Relaxed structures from a DFT study of Al on W's site in free-standing monolayer 2H-WSe2

They can include metastable forms and reference structures, such as a clean host or a free molecule. Learned potentials proposed many of the starting structures, and made any amorphous part.

A slab (AlSe72W35, charge +2, net moment 1 μB), relaxed in r2SCAN+rVV10:
108
Lattice="19.7951 0 0 -9.8975 17.143 0 0 0 19" pbc="T T F"
Se 6.597 1.907 7.833
Se 9.898 1.906 7.822
Se 13.199 1.907 7.833
Se -1.658 4.835 7.796
Se 1.659 4.835 7.796
Se 4.951 4.761 7.831
Se 8.249 4.759 7.836
Se 11.547 4.759 7.836
Se 14.845 4.761 7.831
Se -3.307 7.631 7.835
Se 0 7.643 7.837
Se 3.307 7.631 7.835
Se 6.601 7.614 7.827
Se 9.898 7.611 7.83
Se 13.194 7.614 7.827
Se -4.944 10.466 7.828
Se -1.647 10.482 7.827
Se 1.648 10.482 7.827
Se 4.944 10.466 7.828
Se 8.245 10.46 7.832
Se 11.55 10.46 7.832
Se -6.568 13.297 7.812
Se -3.29 13.325 7.838
Se 0 13.332 7.825
Se 3.29 13.325 7.838
Se 6.568 13.296 7.812
Se 9.898 13.317 7.838
Se -4.899 16.165 7.799
Se -1.642 16.192 7.837
Se 1.643 16.192 7.837
Se 4.899 16.165 7.799
Se 3.268 1.889 7.856
Se 16.527 1.889 7.856
Se 0 1.994 7.882
Se -8.202 16.16 7.868
Se 8.202 16.16 7.867
W 6.593 -0.002 9.5
W 9.898 0.015 9.5
W 13.203 -0.001 9.5
W 8.254 2.847 9.5
W 11.542 2.847 9.5
W 4.944 2.858 9.5
W 14.852 2.858 9.5
W -1.673 3.011 9.501
W 1.674 3.011 9.5
W -3.3 5.719 9.5
W 0 5.727 9.5
W 3.3 5.72 9.5
W 6.593 5.716 9.5
W 9.898 5.713 9.5
W 13.202 5.716 9.5
W -1.654 8.588 9.5
W 1.655 8.588 9.5
W 4.96 8.571 9.5
W 8.247 8.559 9.5
W 11.549 8.558 9.5
W 14.835 8.571 9.5
W -6.587 11.413 9.499
W -3.296 11.417 9.5
W 0 11.434 9.5
W 3.297 11.417 9.5
W 6.588 11.413 9.499
W 9.898 11.408 9.499
W -8.193 14.195 9.499
W 8.194 14.195 9.498
W -4.947 14.285 9.499
W -1.637 14.281 9.5
W 1.638 14.281 9.5
W 4.947 14.285 9.499
W -6.479 17.092 9.499
W 6.48 17.092 9.498
Al 9.897 17.115 9.493
Se 3.268 1.888 11.144
Se 16.527 1.888 11.144
Se 0.001 1.993 11.116
Se -8.205 16.162 11.126
Se 8.206 16.162 11.126
Se 6.597 1.907 11.166
Se 9.898 1.906 11.177
Se 13.199 1.907 11.167
Se -1.658 4.836 11.204
Se 1.659 4.836 11.204
Se 4.951 4.761 11.168
Se 8.249 4.759 11.164
Se 11.547 4.759 11.164
Se 14.845 4.761 11.168
Se -3.307 7.631 11.164
Se 0 7.643 11.162
Se 3.307 7.631 11.165
Se 6.602 7.614 11.173
Se 9.898 7.611 11.169
Se 13.194 7.614 11.173
Se -4.944 10.466 11.171
Se -1.647 10.483 11.172
Se 1.648 10.483 11.172
Se 4.944 10.466 11.171
Se 8.245 10.461 11.167
Se 11.55 10.461 11.167
Se -6.568 13.297 11.186
Se -3.29 13.325 11.161
Se 0 13.332 11.175
Se 3.29 13.325 11.161
Se 6.569 13.297 11.186
Se 9.898 13.318 11.16
Se -4.9 16.165 11.2
Se -1.642 16.192 11.163
Se 1.643 16.192 11.163
Se 4.901 16.165 11.2

A slab (AlSe72W35, charge +2, net moment 3 μB), relaxed in r2SCAN+rVV10:
108
Lattice="19.7951 0 0 -9.8975 17.143 0 0 0 19" pbc="T T F"
Se 3.304 1.91 7.843
Se 6.606 1.908 7.827
Se 9.903 1.909 7.829
Se 13.206 1.903 7.831
Se -1.648 4.827 7.788
Se 1.662 4.817 7.812
Se 4.959 4.771 7.834
Se 8.254 4.76 7.83
Se 11.55 4.763 7.837
Se 14.855 4.76 7.832
Se -3.304 7.629 7.837
Se 0.007 7.639 7.837
Se 3.308 7.632 7.824
Se 6.602 7.62 7.831
Se 9.905 7.62 7.83
Se 13.199 7.617 7.828
Se -4.94 10.476 7.829
Se -1.648 10.481 7.827
Se 1.646 10.482 7.831
Se 4.945 10.467 7.824
Se 8.248 10.468 7.834
Se 11.551 10.473 7.828
Se -6.571 13.311 7.817
Se -3.292 13.332 7.83
Se -0.001 13.335 7.827
Se 3.288 13.322 7.837
Se 6.56 13.3 7.813
Se 9.898 13.331 7.842
Se -4.913 16.184 7.816
Se -1.642 16.189 7.83
Se 1.642 16.194 7.838
Se 4.896 16.162 7.788
Se 16.537 1.884 7.866
Se 0.004 1.977 7.873
Se -8.225 16.181 7.86
Se 8.191 16.156 7.873
Al 0.009 -0.001 9.497
W 6.616 0.003 9.499
W 9.892 0.009 9.499
W 4.964 2.863 9.499
W 8.253 2.856 9.499
W 11.556 2.851 9.499
W 14.85 2.857 9.5
W -1.651 3.011 9.5
W 1.701 2.964 9.5
W -3.284 5.713 9.5
W -0.007 5.727 9.5
W 3.304 5.74 9.5
W 6.612 5.719 9.499
W 9.896 5.719 9.499
W 13.208 5.716 9.499
W -1.649 8.585 9.499
W 1.666 8.582 9.499
W 4.949 8.575 9.499
W 8.253 8.563 9.499
W 11.554 8.572 9.499
W 14.838 8.577 9.499
W -6.59 11.416 9.499
W -3.292 11.431 9.499
W -0.005 11.435 9.499
W 3.301 11.415 9.499
W 6.582 11.415 9.5
W 9.902 11.419 9.499
W -8.194 14.225 9.499
W 8.185 14.194 9.5
W -4.938 14.284 9.499
W -1.645 14.283 9.499
W 1.641 14.282 9.499
W 4.935 14.291 9.5
W -6.515 17.131 9.499
W 3.311 17.136 9.5
W 6.468 17.072 9.501
Se 16.537 1.885 11.135
Se 0.004 1.976 11.125
Se -8.227 16.182 11.138
Se 8.191 16.156 11.126
Se 3.305 1.91 11.157
Se 6.606 1.908 11.171
Se 9.903 1.909 11.17
Se 13.205 1.903 11.168
Se -1.648 4.827 11.212
Se 1.662 4.817 11.188
Se 4.959 4.771 11.164
Se 8.254 4.761 11.169
Se 11.55 4.763 11.162
Se 14.855 4.76 11.167
Se -3.304 7.629 11.162
Se 0.007 7.64 11.162
Se 3.308 7.632 11.174
Se 6.602 7.62 11.167
Se 9.905 7.62 11.169
Se 13.199 7.617 11.17
Se -4.94 10.476 11.169
Se -1.648 10.481 11.172
Se 1.646 10.482 11.168
Se 4.945 10.467 11.175
Se 8.248 10.468 11.165
Se 11.551 10.473 11.171
Se -6.571 13.311 11.182
Se -3.292 13.332 11.168
Se -0.001 13.335 11.172
Se 3.288 13.322 11.162
Se 6.56 13.299 11.186
Se 9.899 13.331 11.157
Se -4.913 16.184 11.183
Se -1.642 16.189 11.169
Se 1.641 16.194 11.161
Se 4.895 16.162 11.212

A slab (AlSe72W35, net moment 3 μB), relaxed in r2SCAN+rVV10:
108
Lattice="19.7951 0 0 -9.8975 17.143 0 0 0 19" pbc="T T F"
Se 3.293 1.903 7.849
Se 6.603 1.907 7.833
Se 9.898 1.908 7.831
Se 13.193 1.906 7.835
Se -1.657 4.812 7.81
Se 1.657 4.812 7.809
Se 4.951 4.768 7.832
Se 8.249 4.764 7.834
Se 11.547 4.764 7.835
Se 14.844 4.767 7.835
Se -3.303 7.631 7.832
Se 0 7.636 7.836
Se 3.303 7.631 7.831
Se 6.6 7.621 7.831
Se 9.898 7.621 7.834
Se 13.195 7.62 7.831
Se -4.942 10.47 7.832
Se -1.646 10.481 7.829
Se 1.647 10.481 7.83
Se 4.942 10.471 7.833
Se 8.246 10.475 7.835
Se 11.549 10.475 7.835
Se -6.56 13.305 7.81
Se -3.287 13.328 7.837
Se 0.001 13.332 7.83
Se 3.287 13.329 7.839
Se 6.56 13.306 7.813
Se -4.904 16.174 7.809
Se -1.639 16.191 7.832
Se 1.64 16.191 7.834
Se 4.904 16.174 7.812
Se 16.502 1.902 7.852
Se 0 1.955 7.871
Se 9.897 13.343 7.852
Se -8.206 16.167 7.871
Se 8.205 16.168 7.874
Al -0.001 0.002 9.499
W 9.897 0.006 9.499
W 4.956 2.864 9.498
W 8.252 2.858 9.498
W 11.544 2.858 9.499
W 14.839 2.863 9.5
W -1.677 2.963 9.5
W 1.678 2.963 9.499
W -3.299 5.732 9.499
W 0 5.728 9.498
W 3.299 5.731 9.497
W 6.599 5.72 9.498
W 9.898 5.716 9.498
W 13.197 5.72 9.499
W -1.653 8.584 9.498
W 1.653 8.583 9.498
W 4.952 8.572 9.498
W 8.245 8.571 9.499
W 11.55 8.571 9.499
W 14.843 8.572 9.499
W -6.585 11.424 9.499
W -3.292 11.423 9.498
W 0 11.431 9.499
W 3.293 11.423 9.5
W 6.585 11.423 9.501
W 9.897 11.422 9.501
W -8.171 14.211 9.5
W 8.172 14.211 9.502
W -4.939 14.282 9.499
W -1.639 14.286 9.499
W 1.639 14.286 9.5
W 4.939 14.282 9.502
W -6.494 17.117 9.499
W -3.286 17.137 9.498
W 3.286 17.137 9.501
W 6.494 17.118 9.502
Se 3.294 1.904 11.147
Se 16.503 1.904 11.15
Se 0 1.956 11.127
Se -8.204 16.168 11.128
Se 8.207 16.169 11.13
Se 6.603 1.907 11.163
Se 9.897 1.909 11.166
Se 13.192 1.907 11.165
Se -1.656 4.813 11.188
Se 1.657 4.812 11.187
Se 4.951 4.768 11.162
Se 8.249 4.764 11.162
Se 11.546 4.765 11.163
Se 14.844 4.769 11.164
Se -3.302 7.632 11.165
Se 0 7.636 11.16
Se 3.303 7.631 11.165
Se 6.6 7.62 11.166
Se 9.898 7.62 11.163
Se 13.195 7.621 11.167
Se -4.941 10.47 11.165
Se -1.646 10.48 11.168
Se 1.646 10.48 11.168
Se 4.942 10.469 11.166
Se 8.246 10.473 11.165
Se 11.55 10.474 11.165
Se -6.559 13.305 11.189
Se -3.286 13.328 11.161
Se 0 13.332 11.168
Se 3.286 13.328 11.163
Se 6.56 13.304 11.191
Se 9.898 13.342 11.151
Se -4.903 16.175 11.188
Se -1.639 16.191 11.165
Se 1.638 16.191 11.167
Se 4.903 16.175 11.191

A slab (AlSe72W35, net moment 1 μB), relaxed in r2SCAN+rVV10:
108
Lattice="19.7951 0 0 -9.8975 17.143 0 0 0 19" pbc="T T F"
Se 6.604 1.904 7.836
Se 9.898 1.906 7.832
Se 13.193 1.904 7.834
Se 16.502 1.901 7.849
Se -1.655 4.809 7.81
Se 1.658 4.809 7.812
Se 4.952 4.766 7.836
Se 8.249 4.762 7.836
Se 11.547 4.762 7.836
Se 14.845 4.766 7.834
Se -3.302 7.628 7.833
Se 0.001 7.633 7.838
Se 3.303 7.628 7.834
Se 6.601 7.618 7.833
Se 9.898 7.618 7.836
Se 13.196 7.618 7.832
Se -4.941 10.468 7.833
Se -1.646 10.477 7.831
Se 1.647 10.477 7.831
Se 4.942 10.467 7.833
Se 8.246 10.471 7.835
Se 11.55 10.472 7.835
Se -6.559 13.303 7.811
Se -3.286 13.326 7.838
Se 0 13.329 7.83
Se 3.287 13.325 7.837
Se 6.561 13.302 7.811
Se -4.904 16.172 7.812
Se -1.639 16.188 7.833
Se 1.639 16.188 7.832
Se 4.904 16.172 7.81
Se 3.297 1.902 7.85
Se 0.002 1.952 7.874
Se 9.898 13.339 7.851
Se -8.205 16.166 7.875
Se 8.205 16.164 7.873
W 9.898 0.003 9.5
Al 19.794 -0.002 9.499
W 4.957 2.861 9.501
W 8.253 2.855 9.501
W 11.545 2.855 9.499
W 14.84 2.861 9.499
W -1.679 2.961 9.499
W 1.683 2.959 9.5
W -3.298 5.728 9.5
W 0.001 5.725 9.5
W 3.3 5.729 9.501
W 6.6 5.717 9.501
W 9.898 5.714 9.5
W 13.197 5.717 9.5
W -1.652 8.58 9.5
W 1.654 8.58 9.5
W 4.952 8.569 9.501
W 8.246 8.569 9.5
W 11.551 8.569 9.5
W 14.844 8.569 9.5
W -6.584 11.421 9.5
W -3.292 11.42 9.5
W 0.001 11.428 9.5
W 3.293 11.42 9.5
W 6.586 11.42 9.5
W 9.898 11.419 9.5
W -8.172 14.206 9.5
W 8.174 14.207 9.499
W -4.938 14.28 9.501
W -1.639 14.283 9.5
W 1.64 14.283 9.499
W 4.938 14.279 9.499
W -6.492 17.12 9.501
W -3.285 17.135 9.501
W 3.287 17.135 9.499
W 6.494 17.116 9.499
Se 16.502 1.901 11.148
Se 0.001 1.951 11.125
Se 9.898 13.339 11.149
Se -8.206 16.166 11.125
Se 8.204 16.164 11.125
Se 3.296 1.902 11.151
Se 6.605 1.904 11.166
Se 9.899 1.905 11.168
Se 13.193 1.904 11.164
Se -1.656 4.809 11.189
Se 1.657 4.808 11.189
Se 4.952 4.766 11.166
Se 8.25 4.762 11.165
Se 11.548 4.761 11.164
Se 14.845 4.765 11.164
Se -3.302 7.628 11.167
Se 0.001 7.632 11.162
Se 3.303 7.628 11.168
Se 6.601 7.618 11.169
Se 9.899 7.618 11.165
Se 13.196 7.617 11.168
Se -4.941 10.467 11.167
Se -1.646 10.477 11.169
Se 1.647 10.477 11.169
Se 4.942 10.468 11.167
Se 8.246 10.472 11.165
Se 11.55 10.472 11.165
Se -6.559 13.303 11.19
Se -3.286 13.326 11.162
Se 0.001 13.329 11.169
Se 3.287 13.325 11.162
Se 6.56 13.303 11.188
Se -4.903 16.172 11.19
Se -1.638 16.188 11.167
Se 1.64 16.188 11.166
Se 4.904 16.172 11.187

A slab (AlSe72W35, charge +1, net moment 2 μB), relaxed in r2SCAN+rVV10:
108
Lattice="19.7951 0 0 -9.8975 17.143 0 0 0 19" pbc="T T F"
Se 3.304 1.909 7.844
Se 6.608 1.906 7.834
Se 9.901 1.905 7.829
Se 13.203 1.903 7.834
Se -1.651 4.828 7.796
Se 1.664 4.816 7.811
Se 4.957 4.769 7.834
Se 8.253 4.761 7.834
Se 11.552 4.759 7.838
Se 14.85 4.757 7.834
Se -3.303 7.628 7.838
Se 0.003 7.638 7.838
Se 3.306 7.631 7.83
Se 6.603 7.616 7.831
Se 9.9 7.614 7.834
Se 13.198 7.615 7.829
Se -4.945 10.47 7.832
Se -1.649 10.481 7.828
Se 1.645 10.478 7.83
Se 4.942 10.463 7.83
Se 8.246 10.465 7.833
Se 11.551 10.466 7.834
Se -6.571 13.309 7.814
Se -3.293 13.329 7.838
Se -0.004 13.33 7.828
Se 3.284 13.321 7.838
Se 6.558 13.293 7.811
Se 9.896 13.326 7.843
Se -4.914 16.179 7.814
Se -1.643 16.19 7.832
Se 1.639 16.189 7.838
Se 4.89 16.158 7.796
Se 16.536 1.881 7.865
Se 0.003 1.974 7.875
Se -8.225 16.177 7.867
Se 8.188 16.152 7.874
W 9.894 0.007 9.5
W 11.55 2.848 9.5
W 4.962 2.864 9.5
W 8.258 2.856 9.5
W 14.853 2.853 9.5
W -1.652 3.005 9.501
W 1.699 2.965 9.5
W -3.293 5.715 9.5
W -0.002 5.726 9.5
W 3.306 5.734 9.5
W 6.604 5.716 9.5
W 9.9 5.712 9.5
W 13.206 5.716 9.5
W -1.651 8.586 9.5
W 1.658 8.582 9.5
W 4.954 8.568 9.5
W 8.249 8.565 9.5
W 11.553 8.562 9.5
W 14.838 8.57 9.5
W -6.59 11.422 9.5
W -3.295 11.422 9.5
W -0.003 11.43 9.5
W 3.294 11.416 9.5
W 6.584 11.413 9.5
W 9.898 11.413 9.5
W -8.194 14.213 9.5
W 8.179 14.189 9.499
W -4.947 14.284 9.5
W -1.642 14.285 9.5
W 1.636 14.279 9.5
W 4.938 14.281 9.5
Al -9.889 17.138 9.496
W -6.509 17.132 9.5
W -3.29 17.139 9.5
W 3.301 17.137 9.5
W 6.469 17.071 9.499
Se 16.536 1.881 11.135
Se 0.004 1.973 11.124
Se -8.226 16.178 11.131
Se 8.191 16.153 11.122
Se 3.304 1.909 11.156
Se 6.608 1.906 11.166
Se 9.901 1.905 11.171
Se 13.203 1.903 11.166
Se -1.651 4.828 11.204
Se 1.664 4.816 11.189
Se 4.957 4.769 11.167
Se 8.253 4.761 11.167
Se 11.552 4.759 11.162
Se 14.85 4.757 11.166
Se -3.303 7.628 11.162
Se 0.003 7.638 11.162
Se 3.306 7.631 11.17
Se 6.603 7.616 11.169
Se 9.901 7.614 11.167
Se 13.197 7.615 11.172
Se -4.945 10.47 11.168
Se -1.649 10.481 11.172
Se 1.646 10.478 11.17
Se 4.942 10.464 11.17
Se 8.246 10.465 11.166
Se 11.55 10.466 11.166
Se -6.572 13.309 11.186
Se -3.293 13.329 11.162
Se -0.004 13.33 11.172
Se 3.284 13.321 11.162
Se 6.559 13.294 11.188
Se 9.896 13.326 11.156
Se -4.914 16.179 11.186
Se -1.643 16.19 11.168
Se 1.639 16.189 11.162
Se 4.891 16.159 11.204

A slab (AlSe72W35, charge +1), relaxed in r2SCAN+rVV10:
108
Lattice="19.7951 0 0 -9.8975 17.143 0 0 0 19" pbc="T T F"
Se 9.897 13.249 7.712
Se -8.07 16.114 7.653
Se 8.07 16.113 7.651
Se 6.59 7.596 7.848
Se 9.898 7.591 7.836
Se 13.205 7.596 7.848
Se -4.931 10.45 7.825
Se 4.931 10.45 7.825
Se 8.233 10.431 7.808
Se 11.562 10.431 7.808
Se -6.558 13.277 7.779
Se -3.275 13.315 7.828
Se 0 13.328 7.839
Se 3.275 13.315 7.828
Se 6.557 13.277 7.779
Se -4.867 16.174 7.789
Se 4.868 16.174 7.79
Se 3.229 1.927 7.931
Se 6.584 1.918 7.867
Se 9.898 1.908 7.857
Se 13.211 1.918 7.866
Se 16.566 1.928 7.931
Se -1.633 4.791 7.912
Se 1.634 4.791 7.911
Se 4.935 4.755 7.883
Se 8.243 4.753 7.866
Se 11.553 4.753 7.866
Se 14.861 4.754 7.883
Se -3.294 7.615 7.874
Se 0 7.62 7.893
Se 3.294 7.615 7.874
Se -1.642 10.468 7.85
Se 1.642 10.468 7.85
Se -1.637 16.196 7.854
Se 1.637 16.196 7.853
Se 0.001 1.886 8.102
Al 9.897 16.695 9.112
W 9.898 11.405 9.447
W 8.268 14.203 9.382
W 11.527 14.203 9.382
W 6.598 -0.001 9.515
W 9.898 0.008 9.523
W 13.197 -0.001 9.515
W 8.249 2.847 9.531
W 11.547 2.847 9.531
W 6.593 5.71 9.533
W 9.898 5.708 9.522
W 13.203 5.71 9.533
W -1.654 8.589 9.54
W 1.654 8.589 9.54
W 4.957 8.573 9.517
W 8.25 8.551 9.498
W 11.545 8.551 9.498
W 14.839 8.573 9.517
W -6.586 11.404 9.473
W -3.301 11.419 9.503
W 0 11.434 9.517
W 3.301 11.419 9.503
W 6.586 11.404 9.473
W -4.938 14.281 9.47
W -1.643 14.278 9.508
W 1.643 14.278 9.508
W 4.938 14.28 9.469
W -6.492 17.081 9.461
W 6.494 17.08 9.462
W 4.943 2.856 9.553
W 14.853 2.855 9.553
W -3.304 5.73 9.563
W 0 5.745 9.595
W 3.305 5.73 9.563
W -1.644 3.003 9.672
W 1.644 3.004 9.672
Se -8.285 16.229 10.966
Se 8.284 16.227 10.968
Se 8.255 10.475 11.137
Se 11.54 10.475 11.137
Se -6.63 13.334 11.105
Se 6.63 13.333 11.105
Se 9.897 13.32 11.092
Se 3.287 1.849 11.202
Se 16.509 1.849 11.203
Se 6.601 1.892 11.2
Se 9.898 1.899 11.201
Se 13.194 1.892 11.2
Se 4.961 4.762 11.218
Se 8.252 4.759 11.193
Se 11.544 4.759 11.193
Se 14.835 4.762 11.218
Se 6.61 7.625 11.185
Se 9.898 7.619 11.177
Se 13.186 7.625 11.185
Se -3.319 7.656 11.206
Se 0 7.679 11.224
Se 3.32 7.656 11.206
Se -4.961 10.486 11.171
Se -1.656 10.5 11.19
Se 1.656 10.5 11.189
Se 4.961 10.486 11.171
Se -3.31 13.328 11.158
Se 0 13.336 11.183
Se 3.31 13.328 11.158
Se -4.924 16.15 11.176
Se 4.924 16.15 11.176
Se -1.648 16.183 11.179
Se 1.649 16.182 11.179
Se 0.001 2.138 11.349
Se -1.681 4.891 11.301
Se 1.681 4.892 11.301

A slab (AlSe72W35, charge +1, net moment 2 μB), relaxed in HSE06:
108
Lattice="19.7233 0 0 -9.8616 17.0809 0 0 0 19" pbc="T T F"
Se 3.294 1.902 7.849
Se 6.585 1.9 7.837
Se 9.865 1.899 7.832
Se 13.154 1.897 7.837
Se 8.223 4.745 7.836
Se 11.509 4.742 7.841
Se 14.796 4.741 7.837
Se -1.646 4.816 7.797
Se 1.658 4.803 7.813
Se 4.939 4.754 7.836
Se -3.293 7.603 7.841
Se 0.003 7.613 7.84
Se 3.294 7.606 7.833
Se 6.579 7.589 7.834
Se 9.864 7.587 7.837
Se 13.149 7.588 7.832
Se -4.928 10.433 7.835
Se -1.644 10.444 7.832
Se 1.638 10.442 7.834
Se 4.922 10.425 7.833
Se 8.214 10.427 7.837
Se 11.509 10.428 7.838
Se 6.531 13.243 7.814
Se -6.547 13.26 7.816
Se -3.282 13.282 7.842
Se -0.005 13.283 7.832
Se 3.27 13.272 7.841
Se 9.861 13.276 7.849
Se -4.896 16.12 7.815
Se -1.638 16.132 7.835
Se 1.631 16.131 7.841
Se 4.867 16.098 7.797
Se 16.478 1.874 7.873
Se 0.004 1.977 7.88
Se -8.191 16.116 7.869
Se 8.151 16.088 7.881
W 9.857 0.008 9.5
W 8.228 2.847 9.499
W 11.508 2.837 9.5
W 14.794 2.846 9.5
W 4.945 2.857 9.499
W -1.643 3.004 9.5
W 1.694 2.96 9.499
W -3.281 5.697 9.5
W -0.003 5.709 9.499
W 3.293 5.716 9.499
W 6.58 5.697 9.499
W 9.864 5.692 9.5
W 13.158 5.696 9.5
W 4.935 8.538 9.5
W 8.218 8.534 9.5
W 11.51 8.531 9.5
W 14.783 8.541 9.5
W -1.645 8.556 9.5
W 1.651 8.552 9.5
W -6.566 11.382 9.5
W -3.284 11.381 9.5
W -0.005 11.39 9.5
W 3.281 11.375 9.5
W 6.558 11.37 9.5
W 9.86 11.369 9.5
W 8.145 14.133 9.5
W -8.161 14.159 9.5
W -4.931 14.234 9.5
W -1.637 14.235 9.5
W 1.629 14.228 9.5
W 4.916 14.229 9.5
W 6.439 17.002 9.5
Al -9.848 17.073 9.498
W -6.481 17.069 9.499
W -3.278 17.076 9.499
W 3.288 17.075 9.5
Se 3.294 1.902 11.15
Se 16.478 1.874 11.127
Se 0.004 1.977 11.119
Se -8.193 16.118 11.129
Se 8.152 16.089 11.118
Se 6.585 1.9 11.162
Se 9.865 1.899 11.168
Se 13.154 1.897 11.163
Se 8.223 4.745 11.163
Se 11.509 4.742 11.158
Se 14.796 4.741 11.163
Se -1.646 4.817 11.203
Se 1.658 4.803 11.185
Se 4.939 4.754 11.162
Se -3.293 7.603 11.159
Se 0.003 7.613 11.159
Se 3.294 7.605 11.166
Se 6.579 7.589 11.165
Se 9.864 7.587 11.163
Se 13.149 7.588 11.168
Se -4.928 10.433 11.164
Se -1.644 10.444 11.168
Se 1.638 10.441 11.166
Se 4.922 10.425 11.167
Se 8.214 10.427 11.163
Se 11.509 10.428 11.162
Se 6.531 13.243 11.186
Se -6.547 13.26 11.184
Se -3.282 13.282 11.158
Se -0.005 13.283 11.168
Se 3.27 13.272 11.159
Se 9.861 13.276 11.151
Se -4.896 16.121 11.184
Se -1.638 16.132 11.164
Se 1.631 16.131 11.159
Se 4.867 16.098 11.203

A slab (AlSe72W35, charge +1), relaxed in HSE06:
108
Lattice="19.7233 0 0 -9.8616 17.0809 0 0 0 19" pbc="T T F"
Se 9.862 13.201 7.729
Se -8.039 16.05 7.669
Se 8.043 16.052 7.674
Se 9.861 7.565 7.847
Se -4.914 10.414 7.835
Se 4.914 10.415 7.835
Se 8.203 10.395 7.821
Se 11.519 10.394 7.821
Se -6.535 13.229 7.792
Se 6.535 13.231 7.792
Se -3.265 13.268 7.839
Se 0 13.282 7.848
Se 3.265 13.268 7.839
Se -4.849 16.114 7.794
Se 4.849 16.114 7.796
Se 3.217 1.918 7.94
Se 6.561 1.911 7.873
Se 9.861 1.901 7.865
Se 13.162 1.91 7.874
Se 16.506 1.919 7.941
Se 4.917 4.739 7.888
Se 8.212 4.736 7.874
Se 11.51 4.736 7.874
Se 14.806 4.739 7.888
Se -1.63 4.784 7.909
Se 1.629 4.784 7.909
Se -3.284 7.591 7.88
Se 0 7.598 7.897
Se 3.284 7.591 7.88
Se 6.567 7.571 7.857
Se 13.156 7.57 7.856
Se -1.637 10.433 7.858
Se 1.636 10.433 7.858
Se -1.631 16.137 7.862
Se 1.631 16.137 7.862
Se 0 1.904 8.09
Al 9.865 16.66 9.13
W 8.239 14.146 9.396
W 11.484 14.147 9.395
W 6.572 -0.002 9.519
W 9.861 0.008 9.527
W 8.218 2.837 9.535
W 11.505 2.837 9.535
W 6.567 5.691 9.537
W 9.861 5.687 9.528
W 13.155 5.69 9.537
W 4.939 8.544 9.523
W 8.219 8.521 9.506
W 11.503 8.52 9.506
W 14.784 8.544 9.523
W -1.649 8.56 9.542
W 1.648 8.56 9.542
W -6.561 11.364 9.482
W -3.289 11.378 9.509
W 0 11.394 9.522
W 3.288 11.379 9.509
W 6.561 11.365 9.483
W 9.861 11.363 9.458
W -4.92 14.232 9.477
W -1.638 14.227 9.513
W 1.637 14.227 9.514
W 4.919 14.233 9.478
W -6.463 17.009 9.469
W 6.463 17.01 9.471
W 3.289 17.079 9.52
W 4.928 2.848 9.555
W 14.795 2.848 9.556
W -3.292 5.711 9.564
W 0 5.728 9.593
W 3.291 5.711 9.564
W -1.639 3.007 9.666
W 1.638 3.008 9.665
Se -8.249 16.164 10.977
Se 8.253 16.166 10.974
Se 8.223 10.437 11.143
Se 11.499 10.436 11.142
Se -6.603 13.284 11.113
Se 6.603 13.285 11.114
Se 9.862 13.269 11.102
Se 3.271 1.842 11.195
Se 16.451 1.843 11.196
Se 6.576 1.886 11.2
Se 9.861 1.893 11.202
Se 13.146 1.886 11.201
Se 4.941 4.746 11.216
Se 8.221 4.741 11.194
Se 11.502 4.741 11.194
Se 14.782 4.746 11.217
Se -3.307 7.63 11.205
Se 3.307 7.629 11.205
Se 6.584 7.597 11.188
Se 9.861 7.591 11.18
Se 13.139 7.597 11.188
Se 0 7.653 11.222
Se -4.942 10.448 11.174
Se 4.941 10.448 11.175
Se -1.65 10.463 11.191
Se 1.649 10.463 11.191
Se -3.297 13.28 11.161
Se 0 13.289 11.185
Se 3.297 13.28 11.161
Se -4.903 16.091 11.184
Se -1.642 16.125 11.18
Se 1.641 16.125 11.18
Se 4.902 16.092 11.185
Se 0 2.132 11.331
Se -1.674 4.878 11.299
Se 1.673 4.878 11.3
